Relaxed structures: amorphous In44Zn37Sn19 oxide

A learned potential made each cell by melting and quenching, and DFT then relaxed it at 0 K.

A cell of the glass, with its volume free (In18O58Sn8Zn15), relaxed in r2SCAN+rVV10:
99
Lattice="10.8628 0 0 0 10.8628 0 0 0 10.8628" pbc="T T T"
O 7.927 9.363 0.055
O 7.64 1.87 0.165
O 10.283 0.083 0.39
O 9.851 6.959 0.356
O 2.137 7.715 0.475
O 1.068 4.398 0.638
Sn 9.803 8.975 0.68
In 3.521 10.557 0.727
O 5.684 10.789 0.656
Zn 3.943 7.028 0.824
O 4.455 2.145 1.03
O 6.554 6.914 1.112
In 2.886 3.549 1.288
O 8.872 4.336 1.258
In 0.905 6.345 1.31
In 6.505 8.926 1.65
Zn 8.726 2.353 1.702
Zn 5.982 4.972 1.721
O 4.294 8.838 1.694
O 4.059 5.308 1.823
O 2.184 0.759 1.909
In 8.511 6.298 1.99
Sn 0.245 0.396 2.209
O 10.62 2.336 2.177
O 0.369 9.193 2.165
Sn 5.769 1.185 2.344
O 8.58 8.426 2.433
O 7.05 2.6 2.804
Zn 10.492 4.106 2.879
O 10.4 6.046 2.962
O 2.02 6.888 3.165
Zn 3.218 8.43 3.2
O 6.61 10.392 3.152
O 2.232 3.705 3.3
O 7.106 5.363 3.305
O 9.521 0.402 3.477
O 4.349 1.231 3.747
Zn 2.517 1.842 3.696
Zn 0.324 7.783 3.656
In 3.447 5.354 3.901
O 4.65 7.36 4.232
In 8.371 9.736 4.219
O 9.323 3.576 4.486
Sn 7.256 3.664 4.524
Zn 10.132 1.79 4.694
O 1.169 1.087 4.844
O 5.187 4.366 4.838
O 2.793 9.364 4.865
In 6.336 6.399 5.026
O 10.437 8.847 5.024
Zn 4.12 0.083 5.2
O 7.634 8.011 5.234
Zn 1.043 9.954 5.67
O 6.603 2.27 5.798
O 3.093 5.995 5.853
O 7.688 5.059 6.043
Zn 9.388 7.67 6.119
Sn 3.838 7.932 6.069
O 7.689 10.477 6.123
Zn 4.833 3.032 6.358
O 4.885 9.704 6.47
O 9.96 2.026 6.629
O 3.599 1.457 6.748
O 10.263 6.171 6.923
O 5.608 7.216 6.93
In 1.394 1.808 6.982
In 9.616 4.109 6.953
In 1.433 5.995 6.956
In 7.954 1.422 7.146
Sn 6.874 8.904 7.109
O 1.113 3.893 7.25
O 2.268 8.043 7.33
O 1.047 10.67 7.437
Zn 6.735 4.9 7.733
O 8.627 8.261 7.815
O 4.976 4.158 8.015
O 7.969 3.309 8.172
In 4.364 10.841 8.201
O 8.706 0.362 8.764
O 6.117 9.644 8.835
O 5.835 1.334 8.868
Zn 3.783 5.384 8.948
O 1.822 5.885 9.017
In 9.579 6.878 9.045
In 10.731 0.082 9.123
O 7.71 5.915 9.135
O 0.888 1.972 9.174
O 10.095 4.684 9.203
In 2.118 8.207 9.374
Sn 1.094 3.944 9.475
O 10.844 8.777 9.625
O 3.027 10.168 9.644
O 4.39 6.991 9.784
In 5.118 2.934 9.903
Sn 7.178 0.152 10.023
O 3.128 3.666 9.989
Zn 6.231 6.602 10.053
In 8.258 3.941 10.166
O 6.202 4.433 10.754

A cell of the glass, with its volume free (In18O59Sn8Zn16), relaxed in r2SCAN+rVV10:
101
Lattice="10.8488 0 0 0 10.8488 0 0 0 10.8488" pbc="T T T"
O 9.624 9.347 0.027
O 4.366 7.097 0.229
O 6.761 9.768 0.17
O 7.012 6.971 0.396
In 8.575 5.597 0.521
O 5.422 4.16 0.605
In 0.26 7.611 0.601
O 1.555 1.12 0.707
In 10.523 2.27 0.677
In 7.337 2.78 1.023
Zn 5.278 8.758 1.023
Zn 8.323 10.289 1.249
O 1.611 5.987 1.415
In 2.403 10.162 1.365
O 8.834 1.287 1.484
O 5.819 1.582 1.817
Zn 4.433 2.961 1.803
In 5.817 5.929 1.864
O 9.851 6.512 1.953
O 7.54 4.664 2.183
O 2.721 3.479 2.297
O 1.24 8.594 2.251
O 4.066 8.734 2.539
O 0.019 2.904 2.638
In 0.328 4.928 2.785
In 2.67 7.126 2.899
O 3.253 0.435 3.005
Sn 1.801 1.883 3.07
O 8.672 9.764 3.073
O 0.57 0.281 3.193
Zn 9.112 7.852 3.201
O 4.405 5.987 3.323
In 9.482 0.895 3.618
O 7.237 7.196 3.555
O 5.859 10.474 3.791
Sn 6.13 1.588 3.858
O 7.986 2.287 4.002
O 5.075 3.262 3.955
Zn 7.925 5.417 4
Zn 0.759 9.364 4.034
O 1.722 5.672 4.14
Zn 3.286 4.284 4.186
Sn 4.027 9.836 4.299
Zn 7.042 9.021 4.357
O 9.783 4.96 4.534
O 10.344 7.973 4.773
O 2.505 8.545 4.792
O 2.191 2.621 4.888
Zn 4.789 6.719 5.125
Zn 0.273 6.214 5.349
O 10.244 1.749 5.437
O 5.285 8.501 5.472
In 9.003 3.345 5.745
O 7.248 4.74 5.782
O 8.091 9.902 5.785
O 6.099 1.517 5.878
Zn 5.586 3.66 5.925
O 4.139 5.135 5.913
O 3.306 0.022 6.01
O 0.464 10.188 5.953
In 1.249 1.366 6.285
Sn 9.716 8.99 6.49
In 2.151 9.216 6.863
Zn 4.539 1.123 7.004
O 1.25 5.895 6.982
O 9.216 7.13 7.083
In 7.524 0.531 7.189
In 2.83 4.535 7.397
Zn 5.415 8.827 7.42
O 8.302 2.366 7.471
In 7.696 5.774 7.546
O 4.616 2.997 7.553
O 1.736 2.782 7.755
O 9.576 4.709 7.944
O 3.612 8.222 7.9
O 0.36 8.513 7.993
O 5.724 10.665 8.117
O 8.976 9.955 8.285
O 1.622 0.145 8.377
Sn 10.741 6.376 8.352
O 6.633 7.593 8.382
Zn 9.27 3.023 8.941
O 6.538 4.918 9.017
O 3.644 4.904 9.323
Sn 10.784 10.18 9.346
Sn 5.16 3.492 9.466
O 10.475 1.351 9.58
Sn 1.872 1.879 9.576
Zn 5.595 6.45 9.738
O 1.351 6.597 9.755
In 2.98 8.051 9.815
In 7.975 8.478 9.764
O 6.594 2.081 9.934
O 9.482 6.844 9.914
O 3.854 1.945 10.03
In 5.394 0.393 10.2
O 1.048 3.527 10.408
O 1.358 9.223 10.502
Zn 2.245 5.007 10.724
O 8.989 3.654 10.79
O 3.955 9.853 10.772

A cell of the glass, with its volume free (In18O56Sn7Zn15), relaxed in r2SCAN+rVV10:
96
Lattice="10.724 0 0 0 10.724 0 0 0 10.724" pbc="T T T"
O 5.827 0.227 0.016
In 9.708 0.306 0.023
In 8.182 4.682 0.07
O 0.169 9.333 0.125
O 4.907 2.924 0.329
O 1.578 4.891 0.274
In 0.794 3.005 0.523
O 4.112 5.887 0.493
O 6.957 8.137 0.554
Zn 2.038 9.349 0.763
Zn 3.741 1.368 1.026
O 1.812 7.307 1.104
Zn 9.216 8.369 1.124
O 7.424 2.54 1.204
In 0.061 6.016 1.394
O 6.671 5.224 1.543
O 8.507 10.144 1.479
O 10.297 1.651 1.592
Sn 6.521 9.908 1.57
In 5.497 7.007 1.697
O 9.293 4.521 1.894
O 4.738 8.991 1.869
O 2.191 2.188 2.002
In 2.879 5.506 2.189
Sn 5.845 3.352 2.264
Zn 8.87 2.585 2.538
O 4.913 1.54 2.614
O 9.668 7.258 2.696
O 1.761 9.499 2.725
In 0.81 0.645 2.951
O 1.089 4.93 2.984
O 4.261 4.222 3.165
Sn 8.134 5.66 3.227
O 6.858 7.184 3.412
Zn 3.417 8.754 3.39
O 3.947 6.84 3.462
O 6.756 10.212 3.537
O 7.112 3.884 3.776
Zn 0.215 8.412 3.814
In 3.06 2.704 4.025
Zn 5.179 0.43 4.209
O 9.15 1.837 4.249
O 10.327 10.166 4.316
Zn 8.443 0.033 4.509
O 1.806 1.206 4.669
O 9.195 5.151 4.814
O 4.398 9.504 4.932
In 0.541 5.268 4.972
In 6.308 8.439 4.99
O 0.938 7.294 5.126
Zn 8.451 3.278 5.245
O 4.64 1.923 5.257
In 4.216 5.711 5.309
O 2.624 4.34 5.417
O 7.598 9.689 5.926
In 0.349 0.561 6.03
O 5.913 6.676 6.165
O 3.314 7.516 6.505
Zn 3.156 9.531 6.494
O 9.323 0.854 7.023
O 5.229 4.156 6.956
Zn 1.467 7.1 6.97
O 8.416 3.604 7.075
O 0.645 5.172 7.086
Sn 4.739 2.156 7.178
O 1.021 2.24 7.265
Zn 2.135 3.953 7.396
In 7.072 5.115 7.385
O 1.286 9.929 7.461
O 3.874 0.224 7.673
In 7.703 10.526 7.801
O 8.515 6.532 7.972
In 4.76 7.393 7.984
O 6.247 1.379 8.174
In 9.794 2.526 8.231
O 3.298 5.58 8.544
O 6.199 8.978 8.487
O 3.415 2.822 8.563
Zn 10.174 5.693 8.554
In 2.125 0.937 8.675
Zn 0.132 8.986 8.849
O 0.848 7.169 8.86
O 6.104 6.265 9.119
O 8.904 9.267 9.059
O 6.813 3.86 9.433
Sn 7.635 7.698 9.373
O 8.417 1.317 9.53
O 3.537 8.28 9.49
Zn 4.575 9.985 9.476
In 4.731 4.493 9.604
O 9.927 4.048 9.747
O 0.477 1.54 9.789
Sn 2.459 6.653 10.025
Sn 6.622 1.962 10.115
O 2.975 0.099 10.517
O 9.116 6.651 10.666
